Relaxed crystal structures

Gd7FeI12 (R-3), relaxed in r2SCAN+rVV10:
{"group": "R-3", "cell": {"a": 15.539, "c": 10.47}, "sites": [["Gd", "3a", 0, 0, 0], ["Gd", "18f", 0.0441, 0.157, 0.3534], ["Fe", "3b", 0, 0, 0.5], ["I", "18f", 0.0199, 0.5871, 0.1634], ["I", "18f", 0.053, 0.1882, 0.8401]]}

Gd2Te3 (R-3), relaxed in r2SCAN+rVV10:
{"group": "R-3", "cell": {"a": 12.829, "c": 15.503}, "sites": [["Gd", "3a", 0, 0, 0], ["Gd", "3b", 0, 0, 0.5], ["Gd", "18f", 0.0568, 0.2745, 0.2004], ["Te", "18f", 0.0143, 0.2086, 0.3933], ["Te", "18f", 0.1971, 0.1629, 0.1239]]}

Mn3TeO6 (R-3), relaxed in r2SCAN+rVV10:
{"group": "R-3", "cell": {"a": 8.808, "c": 10.639}, "sites": [["Te", "3a", 0, 0, 0], ["Te", "3b", 0, 0, 0.5], ["Mn", "18f", 0.0385, 0.2637, 0.2136], ["O", "18f", 0.0285, 0.1982, 0.4025], ["O", "18f", 0.1841, 0.1581, 0.1123]]}

Na3GdF6 (R-3), relaxed in r2SCAN+rVV10:
{"group": "R-3", "cell": {"a": 9.549, "c": 11.53}, "sites": [["Gd", "3a", 0, 0, 0], ["Gd", "3b", 0, 0, 0.5], ["Na", "18f", 0.0389, 0.2664, 0.2125], ["F", "18f", 0.0226, 0.2094, 0.4017], ["F", "18f", 0.1868, 0.1632, 0.1239]]}

Li3FeF6 (R-3), relaxed in r2SCAN+rVV10:
{"group": "R-3", "cell": {"a": 8.436, "c": 9.913}, "sites": [["Fe", "3a", 0, 0, 0], ["Fe", "3b", 0, 0, 0.5], ["Li", "18f", 0.0401, 0.2684, 0.2099], ["F", "18f", 0.0186, 0.2005, 0.3945], ["F", "18f", 0.187, 0.1703, 0.1203]]}

GdFe(NH2)6 (P-1), relaxed in r2SCAN+rVV10:
{"group": "P-1", "cell": {"a": 5.785, "b": 6.203, "c": 8.514, "alpha": 82.76, "beta": 88.62, "gamma": 89.17}, "sites": [["Gd", "1a", 0, 0, 0], ["Gd", "1h", 0.5, 0.5, 0.5], ["Fe", "1b", 0, 0, 0.5], ["Fe", "1e", 0.5, 0.5, 0], ["N", "2i", 0.1229, 0.0239, 0.7195], ["N", "2i", 0.1577, 0.2903, 0.4256], ["N", "2i", 0.2117, 0.6509, 0.0753], ["N", "2i", 0.2879, 0.8454, 0.4294], ["N", "2i", 0.3447, 0.2084, 0.043], ["N", "2i", 0.3683, 0.5184, 0.7774], ["H", "2i", 0.0197, 0.3953, 0.4214], ["H", "2i", 0.0895, 0.5341, 0.075], ["H", "2i", 0.1403, 0.1887, 0.6994], ["H", "2i", 0.1921, 0.2829, 0.308], ["H", "2i", 0.2349, 0.4128, 0.8019], ["H", "2i", 0.249, 0.6369, 0.1925], ["H", "2i", 0.2589, 0.8522, 0.3112], ["H", "2i", 0.2813, 0.6639, 0.7647], ["H", "2i", 0.2917, 0.9739, 0.7135], ["H", "2i", 0.4061, 0.1416, 0.1502], ["H", "2i", 0.4107, 0.9616, 0.43], ["H", "2i", 0.4464, 0.136, 0.9646]]}

GdFe(NH2)6 (R-3), relaxed in r2SCAN+rVV10:
{"group": "R-3", "cell": {"a": 5.773, "c": 16.643}, "sites": [["Gd", "3a", 0, 0, 0], ["Fe", "3b", 0, 0, 0.5], ["N", "18f", 0.3435, 0.9724, 0.2448], ["H", "18f", 0.1852, 0.8412, 0.2789], ["H", "18f", 0.2624, 0.0633, 0.2118]]}

GdCr(NH2)6 (R-3), relaxed in r2SCAN+rVV10:
{"group": "R-3", "cell": {"a": 5.739, "c": 16.455}, "sites": [["Gd", "3a", 0, 0, 0], ["Cr", "3b", 0, 0, 0.5], ["N", "18f", 0.3432, 0.9676, 0.2437], ["H", "18f", 0.1844, 0.8405, 0.2792], ["H", "18f", 0.2627, 0.0611, 0.2108]]}

GdCo(NH2)6 (R-3), relaxed in r2SCAN+rVV10:
{"group": "R-3", "cell": {"a": 5.694, "c": 15.979}, "sites": [["Gd", "3a", 0, 0, 0], ["Co", "3b", 0, 0, 0.5], ["N", "18f", 0.3464, 0.9573, 0.2411], ["H", "18f", 0.1907, 0.8307, 0.2793], ["H", "18f", 0.2565, 0.0412, 0.2064]]}

Li3GdH6 (R-3), relaxed in r2SCAN+rVV10:
{"group": "R-3", "cell": {"a": 8.05, "c": 11.54}, "sites": [["Gd", "3a", 0, 0, 0], ["Gd", "3b", 0, 0, 0.5], ["Li", "18f", 0.0087, 0.2274, 0.2245], ["H", "18f", -0.0253, 0.2046, 0.3843], ["H", "18f", 0.1864, 0.1728, 0.1422]]}

Li3FeF6 (R-3), relaxed in r2SCAN:
{"group": "R-3", "cell": {"a": 8.473, "c": 9.99}, "sites": [["Fe", "3a", 0, 0, 0], ["Fe", "3b", 0, 0, 0.5], ["Li", "18f", 0.04, 0.2681, 0.211], ["F", "18f", 0.0209, 0.2007, 0.3949], ["F", "18f", 0.1866, 0.1702, 0.1194]]}

LaGd(NH2)6 (R-3), relaxed in r2SCAN+rVV10:
{"group": "R-3", "cell": {"a": 6.13, "c": 17.746}, "sites": [["Gd", "3a", 0, 0, 0], ["La", "3b", 0, 0, 0.5], ["N", "18f", 0.3374, 0.012, 0.252], ["H", "18f", 0.1791, 0.9068, 0.2836], ["H", "18f", 0.2853, 0.1156, 0.2193]]}
